Relaxed crystal structures

FeCo4Ir (P-6m2), relaxed in r2SCAN:
{"group": "P-6m2", "cell": {"a": 2.58, "c": 12.269}, "sites": [["Ir", "1a", 0, 0, 0], ["Co", "2h", "1/3", "2/3", 0.1735], ["Co", "2g", 0, 0, 0.3295], ["Fe", "1d", "1/3", "2/3", 0.5]]}

FeCo4Pt (P-6), relaxed in r2SCAN:
{"group": "P-6", "cell": {"a": 4.475, "c": 4.092}, "sites": [["Pt", "1a", 0, 0, 0], ["Fe", "1c", "1/3", "2/3", 0], ["Co", "1e", "2/3", "1/3", 0], ["Co", "3k", 0.3494, 0.0098, 0.5]]}
